Relaxed surfaces of TbVO4 (I41/amd)

Miller indices refer to the conventional cell with roughly a = 7.2 Å, c = 6.3 Å. A slab's termination, or an adsorbate's site, needn't be the most stable one. Unless it was free, the lattice is the bulk crystal's, which may come from another functional.

A (100) slab with H2O added as an adsorbate (2 H, 25 O, 6 Tb and 6 V atoms), relaxed in r2SCAN with the first 24 atoms held:
39
Lattice="6.2914 0 0 0 7.1572 0 0 0 25.161" pbc="T T F"
O 0.375 1.789 6.5
O 5.916 5.368 6.5
O 4.375 0.483 7.64
O 4.375 3.095 7.64
O 1.916 4.062 7.64
O 1.916 6.674 7.64
V 5.516 1.789 7.693
V 0.776 5.368 7.693
Tb 2.322 1.789 7.822
Tb 3.969 5.368 7.822
O 0.277 1.789 9.075
O 6.015 5.368 9.075
O 2.826 1.789 10.021
O 3.466 5.368 10.021
O 5.007 0.475 11.33
Tb 0.761 1.789 11.33
V 3.925 1.789 11.33
O 5.007 3.104 11.33
O 1.285 4.053 11.33
V 2.366 5.368 11.33
Tb 5.531 5.368 11.33
O 1.285 6.682 11.33
O 2.826 1.789 12.64
O 3.466 5.368 12.64
O 0.28 1.804 13.597
O 6.006 5.358 13.598
Tb 2.347 1.789 14.825
V 0.807 5.37 14.94
Tb 3.976 5.381 14.878
O 1.924 6.686 14.939
O 4.404 0.494 15.036
V 5.542 1.798 14.989
O 1.931 4.059 14.988
O 4.401 3.099 15.062
O 0.417 1.795 16.179
O 6.02 5.381 16.206
O 3.624 5.369 17.299
H 4.557 5.221 17.527
H 3.098 4.702 17.747

A (100) slab with NH3 added as an adsorbate (3 H, 1 N, 24 O, 6 Tb and 6 V atoms), relaxed in r2SCAN with the first 24 atoms held:
40
Lattice="6.2914 0 0 0 7.1572 0 0 0 25.161" pbc="T T F"
O 0.375 1.789 6.5
O 5.916 5.368 6.5
O 4.375 0.483 7.64
O 4.375 3.095 7.64
O 1.916 4.062 7.64
O 1.916 6.674 7.64
V 5.516 1.789 7.693
V 0.776 5.368 7.693
Tb 2.322 1.789 7.822
Tb 3.969 5.368 7.822
O 0.277 1.789 9.075
O 6.015 5.368 9.075
O 2.826 1.789 10.021
O 3.466 5.368 10.021
O 5.007 0.475 11.33
Tb 0.761 1.789 11.33
V 3.925 1.789 11.33
O 5.007 3.104 11.33
O 1.285 4.053 11.33
V 2.366 5.368 11.33
Tb 5.531 5.368 11.33
O 1.285 6.682 11.33
O 2.826 1.789 12.64
O 3.466 5.368 12.64
O 0.286 1.789 13.586
O 6.02 5.368 13.608
Tb 3.937 5.367 14.82
O 4.353 0.47 14.947
Tb 2.296 1.789 14.89
V 5.471 1.789 14.917
O 4.353 3.108 14.946
V 0.739 5.367 15.011
O 1.881 4.067 15.086
O 1.881 6.667 15.087
O 0.241 1.789 16.19
O 5.855 5.367 16.196
N 2.827 1.791 17.358
H 3.802 1.801 17.633
H 2.384 0.976 17.766
H 2.368 2.599 17.763

A (100) slab (24 O, 6 Tb and 6 V atoms), relaxed in HSE06+D4 with the first 24 atoms held:
36
Lattice="6.2914 0 0 0 7.1572 0 0 0 25.161" pbc="T T F"
O 0.375 1.789 6.5
O 5.916 5.368 6.5
O 4.375 0.483 7.64
O 4.375 3.095 7.64
O 1.916 4.062 7.64
O 1.916 6.674 7.64
V 5.516 1.789 7.693
V 0.776 5.368 7.693
Tb 2.322 1.789 7.822
Tb 3.969 5.368 7.822
O 0.277 1.789 9.075
O 6.015 5.368 9.075
O 2.826 1.789 10.021
O 3.466 5.368 10.021
O 5.007 0.475 11.33
Tb 0.761 1.789 11.33
V 3.925 1.789 11.33
O 5.007 3.104 11.33
O 1.285 4.053 11.33
V 2.366 5.368 11.33
Tb 5.531 5.368 11.33
O 1.285 6.682 11.33
O 2.826 1.789 12.64
O 3.466 5.368 12.64
O 0.269 1.789 13.58
O 6.023 5.368 13.58
Tb 2.313 1.789 14.822
Tb 3.978 5.368 14.822
V 5.51 1.789 14.948
V 0.781 5.368 14.948
O 4.38 0.492 15
O 4.38 3.087 15
O 1.911 4.07 15
O 1.911 6.665 15
O 0.359 1.789 16.131
O 5.932 5.368 16.131

A (100) slab with H2O added as an adsorbate (2 H, 25 O, 6 Tb and 6 V atoms), relaxed in HSE06+D4 with the first 24 atoms held:
39
Lattice="6.2914 0 0 0 7.1572 0 0 0 25.161" pbc="T T F"
O 0.375 1.789 6.5
O 5.916 5.368 6.5
O 4.375 0.483 7.64
O 4.375 3.095 7.64
O 1.916 4.062 7.64
O 1.916 6.674 7.64
V 5.516 1.789 7.693
V 0.776 5.368 7.693
Tb 2.322 1.789 7.822
Tb 3.969 5.368 7.822
O 0.277 1.789 9.075
O 6.015 5.368 9.075
O 2.826 1.789 10.021
O 3.466 5.368 10.021
O 5.007 0.475 11.33
Tb 0.761 1.789 11.33
V 3.925 1.789 11.33
O 5.007 3.104 11.33
O 1.285 4.053 11.33
V 2.366 5.368 11.33
Tb 5.531 5.368 11.33
O 1.285 6.682 11.33
O 2.826 1.789 12.64
O 3.466 5.368 12.64
O 0.271 1.804 13.589
O 6.014 5.359 13.592
Tb 2.337 1.788 14.809
V 0.811 5.37 14.921
Tb 3.981 5.38 14.859
O 1.918 6.678 14.92
O 4.406 0.502 15.013
V 5.535 1.797 14.967
O 4.403 3.089 15.039
O 1.926 4.067 14.966
O 0.397 1.793 16.148
O 6.034 5.38 16.175
O 3.653 5.377 17.286
H 4.591 5.233 17.487
H 3.139 4.716 17.753

A (100) slab with NH3 added as an adsorbate (3 H, 1 N, 24 O, 6 Tb and 6 V atoms), relaxed in HSE06+D4 with the first 24 atoms held:
40
Lattice="6.2914 0 0 0 7.1572 0 0 0 25.161" pbc="T T F"
O 0.375 1.789 6.5
O 5.916 5.368 6.5
O 4.375 0.483 7.64
O 4.375 3.095 7.64
O 1.916 4.062 7.64
O 1.916 6.674 7.64
V 5.516 1.789 7.693
V 0.776 5.368 7.693
Tb 2.322 1.789 7.822
Tb 3.969 5.368 7.822
O 0.277 1.789 9.075
O 6.015 5.368 9.075
O 2.826 1.789 10.021
O 3.466 5.368 10.021
O 5.007 0.475 11.33
Tb 0.761 1.789 11.33
V 3.925 1.789 11.33
O 5.007 3.104 11.33
O 1.285 4.053 11.33
V 2.366 5.368 11.33
Tb 5.531 5.368 11.33
O 1.285 6.682 11.33
O 2.826 1.789 12.64
O 3.466 5.368 12.64
O 0.277 1.789 13.577
O 6.03 5.368 13.6
Tb 3.948 5.368 14.804
O 4.356 0.477 14.924
Tb 2.288 1.789 14.87
V 5.464 1.789 14.895
O 4.356 3.101 14.923
V 0.75 5.368 14.988
O 1.881 4.075 15.061
O 1.881 6.66 15.061
O 0.221 1.789 16.158
O 5.879 5.367 16.165
N 2.823 1.792 17.333
H 3.796 1.798 17.615
H 2.374 0.977 17.733
H 2.363 2.6 17.734
